Relaxed structures: ErAs on In2AsP(001)

The contact is strained to fit the semiconductor's face, in one or more orientations, and the learned potential PET-MAD chose the terminations. DFT then relaxed each cell, with the semiconductor's middle held.

A periodic cell with two interfaces (As20Er10In18P8), relaxed in r2SCAN:
56
Lattice="4.2473 4.2479 0 -4.2473 4.2479 0 0.0061 4.2183 41.4066" pbc="T T T"
As -2.124 4.248 1.5
As 2.124 4.248 1.5
In -2.124 6.372 3.049
In 2.124 6.372 3.049
P 0 2.124 4.501
P 0 6.372 4.501
In 0 4.248 5.954
In 0 8.496 5.954
As -2.124 4.248 7.501
As 2.124 4.248 7.501
In 2.122 6.371 9.043
In -2.126 6.371 9.061
P -0.017 2.118 10.508
P 0.013 6.366 10.508
In -0.003 4.241 11.979
In -0.003 8.489 11.978
As 2.121 3.911 13.56
As -2.127 4.567 13.561
In 2.119 6.362 14.241
As -0.08 2.114 16.459
Er 2.123 4.143 16.536
Er -2.124 4.332 16.537
As 0.079 6.361 16.458
Er -0.028 2.112 19.348
Er 0.029 6.359 19.348
As 2.127 4.204 19.363
As -2.125 4.266 19.364
As 0.01 6.35 22.211
Er -2.12 8.48 22.211
Er 2.123 8.484 22.212
As -0.007 10.614 22.211
Er 0.002 6.329 25.07
As -2.091 8.479 25.053
As 2.095 8.484 25.053
Er 0.002 10.634 25.07
Er -2.026 8.48 27.878
Er 2.031 8.479 27.878
As 0.003 6.276 27.956
As 0.002 10.682 27.956
In 0.003 4.222 30.169
As -1.796 8.47 30.851
As 1.802 8.47 30.852
In -2.118 6.345 32.434
In 2.13 6.345 32.434
P 0.006 6.342 33.906
P 0.006 10.59 33.906
In 0.006 4.218 35.359
In 0.006 8.466 35.359
As -2.118 8.466 36.906
As 2.13 8.466 36.906
In -2.118 6.342 38.454
In 2.13 6.342 38.454
P 0.006 6.342 39.907
P 0.006 10.59 39.907
In 0.006 4.218 41.36
In 0.006 8.466 41.36

A periodic cell with two interfaces (As50Er25In48P20), relaxed in r2SCAN:
143
Lattice="-8.4947 4.2479 0 -4.2473 -8.4958 0 4.6726 2.9391 42.6962" pbc="T T T"
As -10.618 -4.248 1.5
As -6.371 -4.248 1.5
As -2.124 -4.248 1.5
As -6.371 0 1.5
As -2.124 0 1.5
In -6.371 -6.372 3.049
In -10.618 -2.124 3.049
In -6.371 -2.124 3.049
In -2.124 -2.124 3.049
In -6.371 2.124 3.049
P -4.247 -6.372 4.501
P -8.495 -2.124 4.501
P -4.247 -2.124 4.501
P -8.495 2.124 4.501
P -4.247 2.124 4.501
In -8.495 -4.248 5.954
In -4.247 -4.248 5.954
In -8.495 0 5.954
In -4.247 0 5.954
In 0 0 5.954
As -10.618 -4.248 7.501
As -6.371 -4.248 7.501
As -2.124 -4.248 7.501
As -6.371 0 7.501
As -2.124 0 7.501
In -6.372 -2.124 9.022
In -10.675 -2.129 9.058
In -2.072 -2.12 9.058
In -6.352 2.142 9.072
In -2.148 2.106 9.072
P -8.511 -2.252 10.429
P -4.234 -2.002 10.431
P -4.294 -6.365 10.557
P -8.454 2.111 10.556
P -4.249 2.122 10.58
In -4.393 -4.098 11.842
In -8.354 -0.157 11.839
In -8.399 -4.266 12.064
In -4.35 0.012 12.064
In -0.004 -0.002 12.05
As -2.126 -4.256 13.125
As -6.319 -3.81 13.63
As -6.429 -0.448 13.625
As -2.199 0.137 13.669
As -6.304 4.115 13.663
In -2.563 -6.264 14.723
In -1.691 -2.236 14.702
In -7.178 1.793 14.715
In -1.314 2.456 14.735
Er -6.369 -2.139 16.331
As -3.379 -2.565 16.97
As -9.371 -1.713 16.979
Er -2.899 0.384 17.145
As -5.942 0.883 17.067
As -2.551 3.344 17.086
Er -5.595 3.836 17.169
As 0.002 -0.012 17.262
Er -3.876 -5.568 17.436
Er -0.379 -2.967 17.393
As -6.375 -2.144 19.843
As -2.995 0.4 19.942
Er -3.45 -2.537 19.983
Er -9.301 -1.751 19.986
Er -5.944 0.791 19.967
Er -2.554 3.419 19.996
As -5.499 3.812 19.973
As -3.815 -5.513 20.138
As -0.44 -3.017 20.074
Er 0.005 -0.014 20.065
Er -0.433 -2.99 22.844
As -3.415 -2.562 22.842
Er -6.375 -2.144 22.793
As -9.339 -1.724 22.84
Er -2.977 0.411 22.783
As -5.949 0.836 22.799
As -2.552 3.381 22.844
Er -5.517 3.807 22.842
As 0.007 -0.01 22.891
Er -3.822 -5.537 22.959
As -0.459 -2.981 25.611
As -2.949 0.4 25.578
Er -5.948 0.831 25.617
Er -3.436 -2.602 25.694
As -6.37 -2.161 25.675
Er -9.372 -1.72 25.685
Er 0.034 0.032 25.727
Er -2.519 3.384 25.686
As -5.525 3.827 25.704
As 0.425 2.962 25.879
Er -0.408 -3.046 28.293
Er -3.007 0.459 28.271
As -5.949 0.832 28.418
Er -6.35 -2.076 28.476
Er -5.542 3.741 28.496
As -9.296 -1.724 28.594
As -2.596 3.385 28.594
As -3.413 -2.543 28.697
As 0.007 -0.04 28.712
Er 0.422 2.952 29.34
In 0.354 -1.733 30.976
In -3.748 -0.86 30.962
In -8.367 -0.511 30.959
In -3.518 2.16 30.953
As -2.106 -5.522 32.053
As -6.078 -1.368 32.078
As -1.287 2.915 32.056
As -5.807 3.012 32.085
As -1.702 -1.303 32.504
In -5.945 0.818 33.697
In 2.551 0.925 33.681
In -1.7 4.968 33.679
In -1.749 -3.57 33.788
In -1.649 0.96 33.789
P -3.822 -3.433 35.195
P 0.425 -3.433 35.195
P -3.822 0.815 35.195
P 0.425 0.815 35.195
P -3.822 5.063 35.195
In -8.069 -1.309 36.648
In -3.822 -1.309 36.648
In 0.425 -1.309 36.648
In -3.822 2.939 36.648
In 0.425 2.939 36.648
As -5.946 -1.309 38.195
As -1.698 -1.309 38.195
As -5.946 2.939 38.195
As -1.698 2.939 38.195
As 2.549 2.939 38.195
In -1.698 -3.433 39.744
In -5.946 0.815 39.744
In -1.698 0.815 39.744
In 2.549 0.815 39.744
In -1.698 5.063 39.744
P -3.822 -3.433 41.196
P 0.425 -3.433 41.196
P -3.822 0.815 41.196
P 0.425 0.815 41.196
P -3.822 5.063 41.196
In -8.069 -1.309 42.649
In -3.822 -1.309 42.649
In 0.425 -1.309 42.649
In -3.822 2.939 42.649
In 0.425 2.939 42.649
